Relaxed surfaces of Al2Te3 (P61)

Miller indices refer to the conventional cell with roughly a = 7.3 Å, c = 20.6 Å. A slab's termination, or an adsorbate's site, needn't be the most stable one. Unless it was free, the lattice is the bulk crystal's, which may come from another functional.

A (10-10) slab (24 Al and 36 Te atoms), relaxed in r2SCAN+rVV10 with the first 24 atoms held:
60
Lattice="7.3038 0 0 0 20.6815 0 0 0 26.9169" pbc="T T F"
Al 5.077 6.014 11.275
Te 2.441 0.117 11.433
Te 2.527 6.813 11.428
Al 4.853 12.956 11.36
Al 2.435 16.403 11.37
Te 4.801 17.352 11.397
Te 4.848 3.366 11.469
Al 1.048 12.908 13.316
Al 6.069 9.509 13.449
Te 1.331 10.26 13.418
Te 6.012 13.905 13.422
Te 1.292 3.564 13.494
Te 6.322 6.846 13.462
Te 0.982 17.186 13.455
Al 1.235 19.85 13.468
Te 5.973 20.601 13.499
Al 6.256 2.567 13.601
Te 2.456 13.707 15.448
Al 4.869 6.062 15.547
Te 2.503 7.011 15.52
Te 4.863 10.458 15.484
Te 4.777 17.154 15.489
Al 2.451 2.615 15.557
Al 2.227 16.355 15.642
Te 4.865 3.187 7.06
Te 4.985 17.159 7.183
Te 2.514 20.229 7.466
Al 2.82 2.073 8.025
Te 1.543 9.975 8.887
Al 4.433 18.881 8.943
Te 5.937 6.756 8.968
Te 1.237 3.676 9.108
Te 5.928 13.468 9.08
Al 6.168 2.657 9.203
Te 1.067 17.012 9.248
Al 5.839 15.992 9.309
Al 0.943 7.618 9.493
Al 1.097 19.631 9.588
Te 6.08 0.049 9.761
Te 5.071 10.276 11.141
Al 2.585 9.493 11.201
Te 2.323 13.718 11.16
Al 4.718 19.834 15.716
Te 4.981 3.377 15.757
Te 2.233 20.616 15.776
Te 1.224 10.389 17.156
Al 6.207 9.29 17.329
Al 6.361 17.959 17.424
Al 1.465 5.651 17.608
Te 6.237 6.671 17.669
Al 1.135 12.998 17.714
Te 1.376 3.127 17.837
Te 6.067 14.016 17.809
Te 1.367 17.097 17.949
Al 2.871 8.54 17.974
Te 5.761 20.316 18.03
Al 4.484 12.414 18.892
Te 4.79 9.888 19.451
Te 2.319 6.818 19.734
Te 2.439 13.528 19.857

A (11-29) slab (72 Al and 108 Te atoms), relaxed in r2SCAN+rVV10 with the first 60 atoms held:
180
Lattice="12.6506 0 0 6.3253 38.8327 0 0 0 24.7761" pbc="T T F"
Te 8.639 25.061 11.047
Te 6.284 37.987 11.02
Te 10.34 38.01 11.044
Te 2.03 11.924 11.13
Te 4.336 24.928 11.092
Te 6.322 11.82 11.233
Te 12.687 25.115 11.208
Te 10.589 12.049 11.284
Al 10.467 29.623 11.266
Te 12.654 31.12 11.307
Te 14.676 37.99 11.251
Al 10.552 3.57 11.426
Te 8.315 5.033 11.393
Al 8.651 16.47 11.397
Al 12.66 16.543 11.408
Al 14.739 29.472 11.418
Te 16.946 30.981 11.355
Al 6.183 3.415 11.466
Te 4.011 4.935 11.493
Te 6.366 17.863 11.465
Te 14.961 17.874 11.496
Te 8.387 31.066 11.535
Te 12.615 5.056 11.612
Te 10.625 18.069 11.568
Al 12.793 22.603 11.61
Al 10.562 9.542 11.741
Al 8.423 22.5 11.732
Al 10.324 35.437 11.68
Al 2.184 9.34 11.811
Al 6.316 35.415 11.751
Te 10.661 21.837 13.037
Te 14.965 21.97 12.992
Te 12.61 34.896 12.965
Te 16.665 34.919 12.989
Te 8.356 8.833 13.075
Te 12.647 8.729 13.178
Te 4.264 8.958 13.229
Te 6.361 22.024 13.153
Al 16.792 26.532 13.211
Te 8.351 34.899 13.196
Te 1.99 1.942 13.338
Al 2.326 13.379 13.342
Te 10.62 27.89 13.3
Te 6.328 28.029 13.252
Al 12.508 0.325 13.411
Al 4.227 0.479 13.371
Te 10.337 1.844 13.438
Al 6.335 13.452 13.353
Te 8.636 14.783 13.441
Te 12.691 14.772 13.41
Al 8.414 26.381 13.362
Te 4.3 14.979 13.513
Te 14.712 27.976 13.48
Te 6.289 1.965 13.557
Al 6.468 19.512 13.555
Al 16.65 32.346 13.625
Al 4.236 6.451 13.686
Al 14.749 19.409 13.677
Al 12.641 32.324 13.695
Al 8.509 6.249 13.756
Te 13.499 31.407 6.908
Te 7.182 7.635 6.967
Te 8.189 36.958 7.03
Te 10.062 18.399 7.106
Te 16.26 31.255 7.137
Te 4.135 5.336 7.232
Te 7.281 18.272 7.157
Te 10.623 24.267 7.193
Te 8.164 31.379 7.229
Te 12.492 5.365 7.341
Te 14.272 18.17 7.274
Te 12.97 11.578 7.444
Te 4.257 11.068 7.483
Te 6.298 24.136 7.513
Te 14.788 24.391 7.493
Te 8.642 11.548 7.577
Te 12.613 37.254 7.569
Te 16.69 37.258 7.567
Al 6.522 9.972 7.786
Al 10.224 36.174 7.973
Al 8.546 23.255 8.183
Al 14.709 16.02 8.533
Al 12.779 29.551 8.487
Al 3.806 3.306 8.664
Al 11.038 10.85 8.717
Al 12.638 23.677 8.674
Te 1.918 1.724 9.021
Al 10.59 16.759 9.005
Te 6.15 28.14 8.986
Al 14.765 36.368 8.985
Te 6.267 2.326 9.077
Te 10.429 2.376 9.107
Te 4.313 15.047 9.051
Te 10.573 28.201 9.055
Al 8.199 29.634 9.082
Al 12.839 3.626 9.17
Te 8.373 15.196 9.166
Te 14.912 28.182 9.153
Te 12.478 14.884 9.305
Al 6.531 19.541 9.319
Te 4.426 21.036 9.276
Al 16.591 32.695 9.31
Al 4.188 6.67 9.418
Te 2.069 8.262 9.428
Al 14.997 19.559 9.354
Al 8.277 32.737 9.385
Te 6.138 34.262 9.364
Al 12.552 6.719 9.481
Te 10.432 8.293 9.47
Te 12.706 21.095 9.497
Te 10.599 34.018 9.473
Te 6.5 7.973 9.642
Al 4.199 12.488 9.633
Te 8.769 21.056 9.59
Al 6.45 25.669 9.586
Al 14.833 25.568 9.732
Al 16.743 38.639 9.701
Te 14.447 33.989 9.781
Al 12.586 38.619 9.803
Al 8.446 12.646 9.917
Te 6.341 31.786 14.743
Te 10.27 31.8 14.717
Te 8.663 18.846 14.815
Te 2.01 5.747 14.886
Te 4.344 18.757 15.009
Te 12.63 18.918 14.967
Te 6.293 5.621 15.129
Te 10.638 5.868 15.065
Te 12.621 24.799 15.083
Te 14.653 31.689 15.107
Al 10.391 23.326 15.248
Te 6.35 11.734 15.33
Al 14.805 23.332 15.272
Te 4.355 24.913 15.309
Al 12.475 36.109 15.332
Te 14.712 37.532 15.255
Al 8.666 10.251 15.361
Al 12.543 10.311 15.384
Te 2.217 11.692 15.377
Al 17.008 36.089 15.368
Te 10.3 37.686 15.43
Te 10.581 11.928 15.465
Te 8.428 24.952 15.475
Al 12.691 16.397 15.6
Al 10.314 29.24 15.629
Te 6.273 37.749 15.563
Al 10.657 3.362 15.678
Al 8.574 16.265 15.741
Al 6.287 29.219 15.688
Al 2.025 3.129 15.781
Al 5.418 14.018 16.347
Al 15.845 27.047 16.348
Al 13.365 26.935 16.368
Al 5.195 0.955 16.518
Al 7.69 0.817 16.581
Al 2.946 13.906 16.629
Al 2.17 7.567 16.745
Al 6.277 7.679 16.746
Al 4.373 20.742 16.678
Al 8.435 20.666 16.669
Al 6.265 33.379 16.787
Al 10.349 33.392 16.779
Te 10.665 15.848 17.087
Te 8.325 28.858 17.142
Te 12.628 2.783 17.199
Te 12.313 29.025 17.23
Te 8.676 2.963 17.332
Te 6.546 16.061 17.287
Te 14.609 16.08 17.327
Te 10.567 21.829 17.343
Te 16.952 29.07 17.311
Te 4.039 2.99 17.386
Te 12.717 8.758 17.448
Te 14.875 21.877 17.382
Te 12.459 34.609 17.43
Te 16.792 34.552 17.439
Te 8.413 8.774 17.465
Te 4.21 8.319 18.041
Te 6.411 21.372 18.016
Te 8.317 33.877 18.189

A (10-11) slab (24 Al and 36 Te atoms), relaxed in r2SCAN+rVV10 with the first 25 atoms held:
60
Lattice="7.3038 0 0 3.6519 21.6271 0 0 0 27.9252" pbc="T T F"
Te 4.984 0.723 11.362
Al 8.352 10.535 11.794
Al 4.869 3.336 11.926
Te 2.503 4.251 12.177
Te 6.012 11.457 12.188
Te 9.745 18.631 12.301
Te 4.863 7.558 13.151
Te 8.286 14.586 13.179
Te 1.196 0.101 13.286
Al 1.425 2.69 13.875
Al 8.538 17.129 13.97
Te 2.456 10.676 14.067
Te 5.973 17.838 14.219
Te 6.179 3.409 14.255
Al 6.125 6.028 14.747
Te 1.338 6.818 15.004
Al 2.227 13.151 15.027
Te 4.777 13.96 15.114
Al 6.256 20.34 15.091
Te 8.596 21.325 15.281
Al 8.505 9.303 15.987
Te 5.971 10.116 16.009
Te 2.67 2.845 16.209
Al 4.83 16.405 16.171
Te 9.618 17.205 16.4
Te 5.085 16.438 6.84
Te 5.943 12.237 7.834
Te 9.774 19.315 8.293
Al 5.797 14.65 8.597
Te 8.324 15.656 9.049
Al 4.477 17.57 9
Te 1.302 1.383 9.107
Te 4.417 8.489 9.257
Al 10.261 21.558 9.522
Al 4.972 10.975 9.888
Te 2.403 11.892 9.979
Te 6.127 4.62 10.073
Al 8.415 18.028 10.191
Te 6.052 19.032 10.569
Al 6 7.111 10.847
Al 2.481 0.014 10.927
Al 9.653 14.33 10.862
Te 4.672 15.556 10.865
Te 8.537 8.037 11.048
Al 2.404 5.46 16.961
Al 9.685 19.764 16.999
Te 5.05 6.008 17.212
Al 4.514 8.549 17.248
Al 6.361 14.076 17.203
Te 4.94 20.424 17.367
Te 8.693 13.195 17.461
Al 1.152 1.401 17.957
Te 2.371 9.365 18.29
Te 5.801 16.151 18.528
Te 6.102 2.51 18.599
Al 3.406 3.516 19.128
Al 4.772 0.425 19.222
Te 1.605 5.34 19.397
Te 8.843 19.61 19.451
Te 2.537 1.274 20.284

A (10-11) slab (24 Al and 36 Te atoms), relaxed in r2SCAN+rVV10 with the first 25 atoms held:
60
Lattice="7.3038 0 0 3.6519 21.6271 0 0 0 27.9252" pbc="T T F"
Te 4.984 0.723 11.362
Al 8.352 10.535 11.794
Al 4.869 3.336 11.926
Te 2.503 4.251 12.177
Te 6.012 11.457 12.188
Te 9.745 18.631 12.301
Te 4.863 7.558 13.151
Te 8.286 14.586 13.179
Te 1.196 0.101 13.286
Al 1.425 2.69 13.875
Al 8.538 17.129 13.97
Te 2.456 10.676 14.067
Te 5.973 17.838 14.219
Te 6.179 3.409 14.255
Al 6.125 6.028 14.747
Te 1.338 6.818 15.004
Al 2.227 13.151 15.027
Te 4.777 13.96 15.114
Al 6.256 20.34 15.091
Te 8.596 21.325 15.281
Al 8.505 9.303 15.987
Te 5.971 10.116 16.009
Te 2.67 2.845 16.209
Al 4.83 16.405 16.171
Te 9.618 17.205 16.4
Te 5.091 16.456 6.834
Te 5.942 12.257 7.824
Te 9.77 19.32 8.292
Al 5.796 14.666 8.589
Te 8.325 15.658 9.049
Al 4.475 17.577 8.996
Te 1.301 1.387 9.108
Te 4.501 8.496 9.202
Al 10.261 21.56 9.521
Al 4.992 10.973 9.875
Te 2.412 11.882 9.978
Te 6.127 4.627 10.081
Al 8.414 18.03 10.19
Te 6.05 19.031 10.573
Al 2.481 0.014 10.925
Al 6.029 7.131 10.85
Al 9.653 14.323 10.858
Te 4.667 15.561 10.86
Te 8.548 8.022 11.101
Al 2.403 5.466 16.964
Al 9.683 19.762 16.997
Te 5.05 6.007 17.216
Al 6.359 14.073 17.205
Al 4.514 8.551 17.25
Te 4.939 20.424 17.367
Te 8.692 13.197 17.462
Al 1.157 1.399 17.945
Te 2.37 9.368 18.29
Te 5.801 16.152 18.528
Te 6.115 2.507 18.605
Al 3.424 3.536 19.119
Al 4.769 0.421 19.193
Te 1.619 5.354 19.407
Te 8.838 19.609 19.448
Te 2.546 1.292 20.267
